Relaxed structures from a DFT study of the etch step (*N)3Si(NH2) + HF(g) + H2O(g) → (*N)3SiF + H2O(g) + NH3(g) (HF replacing NH2, with H2O as the proton's relay) on amorphous Si3N4 with 4.3 NH2 and 4.3 NH per nm²

They can include metastable forms, forms that only their symmetry keeps from distorting, and reference structures, such as a clean host or a free molecule. Many lattices were held, and may come from another functional. Learned potentials proposed many of the starting structures, and made any amorphous part.

A slab (1 F, 26 H, 45 N and 31 Si atoms), relaxed in r2SCAN+rVV10 with the first 39 atoms held:
103
Lattice="10.7284 0 0 0.5929 10.8538 0 0 0 25" pbc="T T F"
H 2.188 4.547 6
H 5.754 2.33 6.18
H 10.494 4.261 6.169
H 3.997 7.335 6.398
H 6.981 8.052 6.418
H 3.483 2.948 6.589
H 6.258 10.457 6.727
H 5.228 4.859 6.786
Si 1.007 4.577 6.898
H 1.956 8.568 7.009
H 10.335 1.802 7.179
N 3.734 6.919 7.282
Si 5.192 1.868 7.478
N 3.711 2.662 7.536
N 8.811 6.255 7.483
H 2.967 10.382 7.474
N 5.474 0.144 7.553
H 8.732 0.884 7.606
H 11.187 8.916 7.608
N 0.959 6.191 7.706
Si 7.428 7.49 7.714
N 8.138 0.096 7.828
Si 4.791 5.75 7.882
Si 2.231 7.385 7.867
N 10.335 8.554 8.019
N 1.193 3.546 8.275
Si 10.277 6.88 8.401
N 3.258 10.443 8.433
Si 10.619 2.415 8.501
N 6.178 6.616 8.522
Si 6.697 0.455 8.707
N 6.376 2.136 8.839
Si 2.889 3.427 8.774
Si 9.291 9.658 8.783
Si 8.696 4.95 8.914
N 7.897 8.588 8.904
N 9.094 3.269 8.985
N 3.942 4.813 9.137
N 2.371 7.853 9.543
Si 2.263 0.795 9.617
N 0.54 1.133 9.556
Si 3.486 9.261 9.629
Si 7.499 3.029 9.839
N 9.796 5.97 9.784
N 7.274 4.74 9.891
N 3.075 2.263 10.002
N 4.98 8.626 9.999
Si 6.638 8.917 10.038
Si 6.424 6.2 10.215
N 7.101 10.531 10.345
N 9.643 10.517 10.314
Si 3.922 5.095 10.825
N 3.427 10.559 10.81
Si 10.527 0.258 10.889
Si 1.963 7.065 11.104
N 7.037 7.59 11.097
N 5.012 6.286 11.248
N 2.298 5.342 11.276
Si 10.03 5.743 11.439
N 7.798 2.46 11.46
Si 8.424 10.333 11.511
Si 3.659 2.453 11.625
N 4.638 3.794 11.601
Si 4.7 7.946 11.616
N 0.964 9.671 11.602
N 10.521 4.111 11.786
N 11.108 7.045 11.762
N 3.034 7.992 12.145
N 4.743 1.273 12.25
N 10.496 1.351 12.256
Si 9.448 2.769 12.276
Si 4.38 10.709 12.265
Si 1.436 4.254 12.381
Si 10.635 8.57 12.421
N 8.958 8.857 12.373
Si 6.462 1.776 12.547
H 5.115 4.01 12.474
N 8.72 6.015 12.504
Si 7.918 7.504 12.541
N 2.224 2.707 12.587
N 5.258 9.279 12.591
Si 2.138 9.364 12.837
N 7.389 0.385 12.897
Si 1.282 1.389 13.196
H 8.574 5.321 13.23
N 2.932 10.835 13.313
H 5.762 9.116 13.458
H 7.893 10.685 13.737
N 6.231 2.901 13.818
N 9.1 3.196 13.926
N 0.856 8.81 13.869
N 1.338 4.882 13.99
N 7.033 7.623 14.032
H 1.168 5.876 14.075
H 7.053 3.361 14.196
H 9.913 3.663 14.33
H 6.424 6.844 14.26
H 8.889 2.4 14.52
H 5.517 2.704 14.505
H 2.071 4.599 14.626
H 0.945 8.177 14.65
F 0.836 1.738 14.688
H 7.615 7.816 14.84
